Relaxed structures from a DFT study of randomly placed Si atoms on Ti sites in TiC (Fm-3m); 12.0 per 100 lattice sites, or 24% of the Ti sites

They can include metastable forms, forms that only their symmetry keeps from distorting, and reference structures, such as a clean host or a free molecule. Many lattices were held, and may come from another functional. Learned potentials proposed many of the starting structures, and made any amorphous part.

A periodic cell (104 C, 25 Si and 79 Ti atoms), relaxed in PBEsol with the lattice free:
208
Lattice="6.369 -8.4994 6.3588 -10.6282 -6.3846 0 4.2445 -6.3732 -10.5945" pbc="T T T"
C -4.259 -14.928 -8.545
Ti -4.258 -12.768 -8.481
C -2.133 -12.751 -8.523
Ti -0.011 -12.741 -8.479
Ti 2.141 -10.626 -8.486
C -2.131 -8.498 -8.463
Ti -0.008 -8.479 -8.505
Ti 4.25 -8.503 -8.501
C 4.238 -6.375 -8.47
C -4.254 -10.631 -8.401
Ti -2.129 -10.627 -8.447
C -0.01 -10.612 -8.429
C 2.123 -8.491 -8.433
Ti 2.126 -6.39 -8.443
Si -2.16 -16.995 -6.366
C -0.077 -17 -6.354
Ti -4.28 -14.887 -6.415
Ti -0.009 -14.862 -6.355
Ti -2.133 -12.793 -6.362
C -4.248 -12.726 -6.356
Si -4.243 -10.614 -6.357
Si -0.01 -10.622 -6.358
Ti 4.27 -10.633 -6.356
C 6.43 -10.648 -6.389
C 0.049 -8.56 -6.364
Si 2.121 -8.508 -6.36
C 4.214 -8.52 -6.366
Ti -0.021 -6.403 -6.381
Ti 2.118 -4.269 -6.365
C -2.143 -14.944 -6.316
C 2.117 -14.868 -6.334
C 4.251 -12.765 -6.27
Ti 6.359 -12.789 -6.272
C -0.008 -12.696 -6.339
Ti 2.117 -12.722 -6.325
C -6.334 -10.632 -6.334
C -2.128 -10.625 -6.272
C 2.057 -10.55 -6.35
C -4.244 -8.501 -6.348
Ti -2.11 -8.492 -6.342
C 2.107 -6.447 -6.287
Ti 4.255 -6.377 -6.349
C -2.258 -17.019 -4.35
C 6.375 -16.926 -4.298
C -4.185 -14.968 -4.26
Si -2.144 -14.868 -4.256
C -2.122 -12.789 -4.25
C -4.169 -10.639 -4.329
Si -2.124 -10.639 -4.253
C -0.071 -10.625 -4.311
C 2.127 -8.425 -4.314
C -4.193 -6.376 -4.306
C -0.011 -6.376 -4.259
Ti 0.002 -4.261 -4.269
Ti -0.015 -21.25 -4.233
C -0.071 -19.125 -4.227
Ti 2.095 -19.15 -4.206
Ti -0.046 -17.005 -4.242
C 2.1 -17.017 -4.229
Ti 4.223 -17.015 -4.234
C -0.058 -14.883 -4.231
Ti 2.122 -14.88 -4.208
Si 6.364 -14.888 -4.205
C 4.295 -14.821 -4.2
C 8.428 -14.798 -4.22
Ti -4.252 -12.798 -4.24
Ti 0.015 -12.753 -4.209
Si 4.23 -12.758 -4.203
Si 8.503 -12.757 -4.228
C 4.313 -10.697 -4.235
Ti -6.364 -10.641 -4.218
Ti 2.117 -10.578 -4.245
Si 6.361 -10.618 -4.243
C -6.373 -8.508 -4.167
Ti -4.24 -8.498 -4.241
C -2.126 -8.485 -4.25
Ti -0.019 -8.48 -4.239
Ti 4.285 -8.528 -4.244
Si -2.112 -6.375 -4.238
Si 2.109 -6.38 -4.239
C 4.212 -6.384 -4.235
C 2.127 -4.311 -4.23
C 6.318 -12.77 -4.103
C 2.195 -12.734 -4.144
C -2.128 -14.897 -2.18
C 6.355 -14.82 -2.172
C 8.415 -12.749 -2.19
C 6.362 -10.697 -2.187
Ti -4.244 -10.631 -2.155
C -2.129 -10.632 -2.196
C -2.136 -6.359 -2.194
C 2.126 -6.368 -2.173
Ti -2.146 -4.238 -2.157
Ti -0.039 -19.13 -2.106
Ti -2.145 -17.013 -2.14
C -0.028 -17.004 -2.114
Ti 2.108 -16.994 -2.1
Ti -4.251 -14.909 -2.114
Ti -0.013 -14.895 -2.119
Ti 4.221 -14.872 -2.088
C 2.119 -14.838 -2.052
C -4.239 -12.763 -2.131
Ti -2.107 -12.762 -2.126
C 0.066 -12.755 -2.051
Si 2.131 -12.752 -2.119
C 4.211 -12.754 -2.084
Si 6.358 -12.752 -2.108
C 2.123 -10.666 -2.116
Ti -0.008 -10.617 -2.146
Ti 4.237 -10.63 -2.111
Si -6.376 -8.496 -2.125
C -4.31 -8.485 -2.132
Ti -2.151 -8.492 -2.125
C -0.014 -8.492 -2.139
Ti 2.121 -8.506 -2.14
C 4.252 -8.506 -2.126
Ti 0.003 -6.352 -2.121
Ti 4.258 -6.361 -2.118
Ti -4.251 -6.334 -2.15
C -0.003 -4.204 -2.136
Ti 2.127 -4.237 -2.087
Si -0.016 -2.133 -2.126
C -6.386 -10.555 -2.039
C -8.546 -8.507 -2.037
C -6.38 -6.364 -2.034
C 2.095 -12.843 -0.112
C 6.305 -12.767 -0.086
C -6.481 -8.46 -0.114
C -6.385 -4.315 -0.059
C 0.071 -2.125 -0.077
C -2.136 -17.027 -0.005
Ti -0.007 -16.993 0.032
C -4.247 -14.889 -0.001
Ti -2.103 -14.887 -0.005
Si 2.108 -14.892 -0.001
C 0.06 -14.818 0.018
Ti -4.239 -12.755 -0.001
C -2.068 -12.762 -0.007
Si -0.021 -12.767 -0.007
Si 4.263 -12.747 -0.013
Si -6.383 -10.661 0.001
C -0.007 -10.683 -0.011
C 4.235 -10.683 -0.007
C -4.332 -10.618 -0.013
Ti -2.158 -10.621 -0.021
Ti 2.108 -10.638 0.008
Ti 6.374 -10.624 0
Si -8.501 -8.499 -0.005
Ti -4.302 -8.489 -0.021
C -2.155 -8.498 -0.011
Ti -0.011 -8.514 -0.006
C 2.118 -8.501 0.004
Ti 4.241 -8.498 0.005
C -8.452 -6.433 0.01
C -4.306 -6.358 -0.017
Ti -2.15 -6.368 -0.023
C 0.001 -6.37 0.003
Ti 2.129 -6.367 0
Si -6.384 -6.35 -0.005
C 4.246 -6.316 0.015
Ti 0.024 -4.255 -0.006
Ti -4.242 -4.222 0.008
C -2.118 -4.226 -0.019
Ti -2.094 -2.103 0.003
C 4.164 -14.805 0.078
C 2.218 -4.18 0.1
Ti 2.104 -12.761 2.043
C 4.239 -12.82 2.029
Ti -4.255 -14.883 2.125
C -2.115 -14.893 2.137
C -4.267 -12.753 2.125
Ti -2.127 -12.752 2.121
C 0.003 -12.763 2.118
C -6.474 -10.628 2.136
Ti -4.293 -10.627 2.116
C -2.141 -10.636 2.113
Ti -0.015 -10.635 2.107
Ti 4.238 -10.643 2.115
Ti -6.386 -8.509 2.089
C -4.284 -8.5 2.108
Ti -2.137 -8.502 2.118
C -0.006 -8.512 2.137
Ti 2.119 -8.489 2.147
C 4.244 -8.509 2.14
C -2.131 -6.365 2.128
Ti 0 -6.384 2.144
C 0.053 -4.258 2.12
Si 2.127 -4.285 2.133
Ti -2.134 -17.027 2.159
Ti 0.001 -14.874 2.16
C 2.119 -10.638 2.161
C 6.367 -10.64 2.163
Ti 4.237 -6.377 2.163
C 2.12 -6.338 2.15
C -4.26 -14.927 4.248
Ti -2.134 -14.886 4.246
Ti -4.239 -12.764 4.24
C -2.077 -12.76 4.248
Si -0.008 -12.744 4.24
C 2.058 -12.67 4.219
C 0.057 -10.708 4.242
Ti -2.142 -10.629 4.242
Si 2.13 -10.631 4.244
C 4.263 -10.617 4.24
C 2.121 -8.574 4.327
Ti -0.01 -8.536 4.256
Ti 4.252 -8.486 4.255
C 4.233 -6.323 4.326

A periodic cell (104 C, 25 Si and 79 Ti atoms), relaxed in PBEsol with the lattice free:
208
Lattice="-10.6182 -0.0001 -6.3947 -4.2356 8.4753 8.507 4.2355 8.4746 -8.5064" pbc="T T T"
C -6.314 8.419 -12.844
Si -4.26 8.476 -12.767
C -6.372 6.36 -10.691
Ti -4.254 6.401 -10.654
Ti -6.381 8.475 -10.681
C -4.262 8.551 -10.664
Si -4.266 10.577 -10.656
Ti -2.132 8.474 -10.634
C -0.022 8.475 -10.625
Ti -8.484 10.594 -10.637
C -6.341 10.608 -10.646
C -4.152 10.486 -8.609
Ti -8.485 4.224 -8.492
C -6.305 4.244 -8.509
C -8.483 6.35 -8.515
Ti -6.36 6.357 -8.535
Si -2.116 6.358 -8.512
Si -4.25 8.449 -8.501
C -2.21 8.429 -8.51
Ti -8.488 8.478 -8.518
C -6.298 8.471 -8.533
Ti -0.019 8.488 -8.506
C 2.145 8.485 -8.499
Si 4.221 8.481 -8.486
C -8.486 10.614 -8.52
Ti -6.351 10.599 -8.522
Si -2.134 10.582 -8.519
Ti -8.528 12.726 -8.545
C -6.367 12.707 -8.483
C -4.139 6.35 -8.416
C -2.07 10.573 -6.454
C -6.374 2.126 -6.362
Ti -6.368 4.245 -6.375
Ti -2.138 4.25 -6.381
Ti -8.502 6.354 -6.391
C -6.321 6.359 -6.397
Si -4.221 6.352 -6.389
C -2.166 6.354 -6.382
Ti -0.026 6.367 -6.38
C 2.172 6.368 -6.39
C -4.246 8.392 -6.403
Ti -2.126 8.442 -6.392
Ti -10.611 8.483 -6.372
C -8.496 8.48 -6.386
Ti -6.369 8.489 -6.399
C -0.011 8.528 -6.388
Ti 2.121 8.498 -6.385
Ti -4.213 10.542 -6.42
Ti -8.488 10.636 -6.39
C -6.354 10.648 -6.397
Si -0.013 10.588 -6.385
C 2.048 10.666 -6.385
Si -6.361 12.708 -6.4
C -4.289 12.689 -6.414
Ti -2.136 12.709 -6.382
Ti -10.592 12.767 -6.389
C -8.434 12.801 -6.391
Si -8.503 14.844 -6.38
C -6.449 14.76 -6.39
C -10.537 14.932 -6.381
Ti -8.5 2.095 -6.348
C -8.513 4.218 -6.319
C -4.252 4.326 -6.33
C -4.148 6.368 -4.369
Ti -10.664 2.167 -4.256
C -4.248 2.184 -4.251
Si -8.5 4.225 -4.26
C -6.375 4.244 -4.259
Si -4.242 4.227 -4.264
C -10.622 4.307 -4.257
Si -10.605 6.337 -4.275
C -8.555 6.266 -4.263
Ti 2.091 6.332 -4.253
Ti -6.375 6.352 -4.28
C -2.198 8.4 -4.268
Ti -8.486 8.457 -4.264
C -6.315 8.461 -4.278
Si -4.248 8.474 -4.286
C 2.114 8.472 -4.264
C -4.244 10.52 -4.286
Ti -10.626 10.591 -4.273
C -8.496 10.601 -4.259
Ti -6.37 10.595 -4.253
Ti -2.124 10.572 -4.293
C -0.005 10.596 -4.311
C -6.372 12.713 -4.311
Ti -4.243 12.685 -4.275
Ti 0.002 12.703 -4.305
C -10.615 12.772 -4.272
Si -10.62 14.838 -4.268
Ti -6.383 14.831 -4.255
C -4.259 14.822 -4.268
C -8.574 14.919 -4.319
C -8.513 2.118 -4.168
Ti -6.379 2.12 -4.227
Ti -0.025 4.235 -4.245
C -2.197 4.31 -4.247
Si -2.113 6.353 -4.243
C -0.064 6.354 -4.243
C -10.611 8.399 -4.208
Ti -0.023 8.474 -4.244
Ti -8.5 12.746 -4.244
C -2.121 12.694 -4.233
C -8.49 4.162 -2.213
C -4.247 4.247 -2.161
C -6.358 6.343 -2.159
C -10.615 6.423 -2.193
Ti -4.234 6.361 -2.2
C -4.25 8.466 -2.195
Ti -6.356 12.717 -2.159
C -6.411 2.116 -2.075
Ti -4.267 2.123 -2.113
C -2.141 2.118 -2.118
Ti -0.002 2.092 -2.111
Ti -6.347 4.235 -2.149
Ti -2.133 4.242 -2.107
C -0.009 4.227 -2.107
Ti -10.62 4.267 -2.11
Ti -8.484 6.33 -2.131
Ti -12.729 6.39 -2.129
C -2.131 6.36 -2.134
Ti -0.015 6.356 -2.084
C -12.666 8.546 -2.122
Si -10.612 8.469 -2.139
C -8.545 8.472 -2.134
Ti -6.389 8.47 -2.139
Ti -2.124 8.501 -2.129
C -0.009 8.485 -2.116
C -10.685 10.514 -2.13
Si -12.737 10.586 -2.132
Ti -8.517 10.593 -2.147
C -6.38 10.599 -2.089
Ti -4.254 10.588 -2.135
Ti -0.011 10.629 -2.14
C -2.132 10.653 -2.137
Ti -10.621 12.692 -2.137
C -8.495 12.741 -2.096
C -4.199 12.708 -2.132
Si -2.121 12.707 -2.12
C -0.07 12.796 -2.134
C -6.372 14.842 -2.09
Ti -4.218 14.822 -2.139
C -2.047 14.756 -2.124
Si 0.004 14.838 -2.129
C -0.023 2.071 0.024
Ti -2.172 2.153 0
Ti -8.455 4.214 -0.04
C -6.296 4.172 -0.01
Ti -0.023 4.216 0.001
Si -4.259 4.255 -0.002
C -8.491 6.345 -0.019
Ti -6.339 6.346 -0.012
C -4.179 6.279 -0.021
C -12.803 6.369 0.04
Ti -10.631 6.357 -0.022
Si -2.126 6.359 -0.015
Ti -4.238 8.434 -0.026
C -2.125 8.417 0
Ti -12.735 8.479 0.038
C -10.616 8.472 -0.039
Ti -8.483 8.492 -0.005
C -6.369 8.527 -0.012
C -12.723 10.579 -0.023
Ti -10.587 10.595 0.016
Si -6.374 10.602 -0.013
C -4.313 10.592 -0.01
Ti -2.141 10.588 0.015
C -0.005 10.622 0.002
C -8.408 10.688 -0.008
Si -8.484 12.736 -0.045
C -6.469 12.74 -0.006
Ti -4.281 12.712 -0.002
C -2.124 12.723 -0.043
C -4.295 14.835 -0.005
Ti -2.11 14.834 0.005
C -4.344 2.188 0.064
C -2.199 4.313 0.053
C -0.061 6.35 0.057
C -4.161 4.163 2.049
Si -2.111 4.247 2.133
Ti -8.509 6.35 2.11
C -6.353 6.343 2.114
Ti -4.219 6.334 2.127
C -2.037 6.263 2.051
Ti -2.119 8.439 2.12
Ti -10.619 8.459 2.113
C -8.491 8.488 2.116
Ti -6.361 8.478 2.118
C -4.226 8.452 2.121
Ti -8.482 10.64 2.133
C -6.368 10.611 2.082
Ti -4.247 10.587 2.12
C -4.263 12.718 2.124
Ti -2.131 12.71 2.106
C -12.79 8.419 2.206
C -2.123 10.579 2.166
C -2.116 4.262 4.203
Ti -6.361 6.346 4.237
Ti -8.497 8.486 4.241
Ti -6.344 10.603 4.242
C -4.227 6.355 4.291
C -10.672 8.475 4.251
C -6.355 8.475 4.258
Ti -4.215 8.468 4.269
C -4.181 10.587 4.262
C -2.122 12.645 4.258
Ti -6.362 8.455 6.378
C -4.236 8.4 6.464

A periodic cell (104 C, 25 Si and 79 Ti atoms), relaxed in PBEsol with the lattice free:
208
Lattice="0.0045 -8.4814 8.4978 -4.2525 8.4769 8.4911 -12.7611 -2.1165 -2.1274" pbc="T T T"
C -12.746 -2.104 -0.003
Ti -10.623 -2.121 0.013
C -6.378 -0.036 0.012
C -8.413 -2.21 0.096
Ti -8.498 -0.034 0.054
C -8.507 -4.272 2.034
Ti -12.754 -6.37 2.136
C -12.761 -4.242 2.132
Ti -10.642 -4.246 2.112
Ti -6.368 -4.242 2.129
Ti -12.757 -2.117 2.132
C -10.567 -2.124 2.135
Si -8.496 -2.124 2.132
C -6.44 -2.114 2.057
Ti -4.27 -2.084 2.109
C -2.135 -2.11 2.122
C -12.756 0.017 2.137
Ti -10.631 -0.008 2.147
Ti -2.118 0.021 2.113
C -4.255 0.078 2.119
C -10.575 2.125 2.134
C -6.397 2.119 2.122
C -8.504 0.008 2.225
Ti -6.38 0.015 2.157
Ti -10.639 -6.368 4.243
C -8.508 -6.362 4.201
C -10.635 -4.246 4.246
Ti -8.514 -4.229 4.19
C -8.506 -2.068 4.172
Ti -6.377 -2.128 4.218
Si -8.511 0.003 4.245
C -8.505 2.064 4.165
Ti -6.369 2.122 4.239
C -4.26 2.131 4.223
Ti -8.508 4.222 4.23
C -12.775 -6.366 4.293
C -2.132 -4.254 4.252
Ti -12.769 -4.247 4.258
C -6.388 -4.245 4.283
Ti -4.26 -4.249 4.251
C -12.766 -2.12 4.284
Ti -10.648 -2.12 4.279
C -4.271 -2.117 4.261
Ti -2.133 -2.118 4.267
Ti -12.758 -0.004 4.26
C -10.584 -0.001 4.332
C -6.437 -0.004 4.315
Ti -4.267 0.01 4.25
C -2.138 0.017 4.26
Ti -14.886 2.119 4.253
C -12.759 2.129 4.306
Ti -10.636 2.13 4.252
Ti -2.134 2.144 4.252
Ti -12.752 4.233 4.281
Si -4.267 -6.358 6.349
Ti -8.493 -2.13 6.342
C -8.49 -0.003 6.266
Ti -8.494 2.119 6.332
Ti -12.757 -10.563 6.371
Si -10.613 -8.487 6.381
C -8.542 -8.5 6.392
Ti -6.382 -8.464 6.379
C -12.68 -8.393 6.368
C -10.695 -6.431 6.376
Ti -8.512 -6.376 6.372
C -2.193 -6.423 6.378
Si -12.754 -6.348 6.37
C -6.323 -6.297 6.375
C -12.815 -4.306 6.392
Ti -10.627 -4.251 6.369
Ti -2.15 -4.277 6.365
C -8.462 -4.246 6.361
Si -6.401 -4.245 6.37
Ti -12.763 -2.12 6.424
C -10.631 -2.066 6.445
C -6.383 -2.131 6.356
Ti -4.257 -2.146 6.369
C -2.139 -2.135 6.434
Ti -14.881 -0.028 6.373
Si -10.638 -0.007 6.374
Si -6.39 -0.03 6.359
C -4.329 0.046 6.372
Ti -2.147 -0.01 6.392
C -12.702 0.063 6.389
C -6.311 2.048 6.358
C -14.836 2.104 6.374
Si -12.755 2.119 6.383
C -10.684 2.05 6.375
Si -4.26 2.112 6.391
C -2.182 2.113 6.385
C -12.751 4.163 6.446
Ti -10.62 4.226 6.372
C -4.253 4.177 6.354
Ti -14.902 4.258 6.363
C -8.511 4.257 6.351
Ti -6.379 4.254 6.358
Ti -12.745 6.324 6.392
Ti -4.244 6.344 6.366
C -4.343 -4.343 6.458
C -2.119 -8.436 8.449
C -6.337 -4.246 8.433
C -10.638 -0.051 8.421
Ti -8.509 0.003 8.432
C -6.387 -0.015 8.431
Ti -12.759 -8.461 8.51
C -10.614 -8.479 8.481
Ti -4.229 -8.401 8.491
Ti -10.624 -6.354 8.51
C -8.499 -6.376 8.549
Ti -6.38 -6.385 8.507
C -12.754 -6.333 8.471
Ti -2.086 -6.287 8.516
Ti -8.488 -4.25 8.488
Si -4.266 -4.252 8.51
C -14.882 -4.151 8.505
Ti -12.741 -4.228 8.508
C -10.632 -4.193 8.499
C -2.092 -4.143 8.5
C -4.201 -2.204 8.495
Si -14.864 -2.135 8.496
Si -10.639 -2.125 8.483
C -8.585 -2.128 8.547
Ti -6.39 -2.129 8.473
Si -2.127 -2.129 8.501
C -14.935 -0.079 8.497
Ti -4.262 -0.034 8.489
Ti -12.782 0.059 8.499
Ti -14.914 2.091 8.488
Ti -10.623 2.138 8.483
C -8.502 2.11 8.461
Ti -6.372 2.119 8.477
C -4.245 2.09 8.483
C -12.761 2.209 8.505
Ti -17.004 4.227 8.488
C -14.845 4.231 8.487
Si -12.757 4.223 8.509
C -6.379 4.238 8.482
Ti -4.242 4.227 8.487
C -10.672 4.299 8.489
Ti -8.519 4.256 8.482
Si -10.609 6.36 8.489
C -8.571 6.395 8.471
Ti -6.4 6.38 8.488
C -4.256 6.369 8.483
C -4.237 -6.256 8.557
C -12.715 -2.095 8.586
C -2.122 -0.092 8.575
C -4.247 -4.294 10.546
C -14.779 -2.212 10.53
C -14.878 -6.289 10.613
Ti -12.74 -6.335 10.634
Si -8.506 -6.349 10.618
Si -4.238 -6.348 10.621
C -2.159 -6.317 10.621
Si -14.867 -4.236 10.604
C -12.8 -4.169 10.63
Ti -10.647 -4.224 10.627
C -8.52 -4.25 10.609
Ti -6.39 -4.249 10.587
Ti -2.104 -4.173 10.632
Si -12.729 -2.108 10.61
C -10.638 -2.116 10.621
Si -8.52 -2.127 10.602
C -6.434 -2.132 10.599
Ti -4.265 -2.122 10.613
C -8.509 -0.061 10.585
Ti -14.875 -0.029 10.636
C -12.754 0.013 10.609
Ti -10.631 -0.004 10.569
Ti -6.369 -0.005 10.598
C -4.183 0.049 10.611
C -14.831 2.099 10.611
Si -12.754 2.105 10.613
C -10.678 2.12 10.601
Ti -8.501 2.103 10.612
C -6.322 2.109 10.601
Si -4.248 2.093 10.597
C -8.515 4.243 10.615
Ti -6.384 4.245 10.606
C -4.249 4.164 10.615
C -8.585 -2.123 12.648
C -14.873 -4.238 12.69
C -10.631 -4.198 12.742
C -6.38 -4.248 12.716
Ti -4.254 -4.243 12.714
Ti -14.87 -2.128 12.723
C -12.679 -2.119 12.682
Ti -6.38 -2.12 12.729
C -4.204 -2.116 12.729
Ti -12.75 -0.012 12.743
C -10.629 -0.05 12.72
Ti -8.507 -0.001 12.71
Ti -4.237 -0.015 12.733
Ti -10.638 2.096 12.73
Ti -6.377 2.106 12.722
C -4.243 2.096 12.686
Si -10.634 -2.113 12.752
C -14.877 -0.012 12.774
C -6.37 -0.004 12.762
C -8.508 2.113 12.776
C -10.628 -2.118 14.844
Ti -8.502 -2.074 14.838
Ti -4.265 2.106 14.836
C -14.868 -2.063 14.863
C -6.384 -2.057 14.853
Si -6.372 0.007 14.863
C -4.285 -0.004 14.854
C -8.44 0.094 14.856
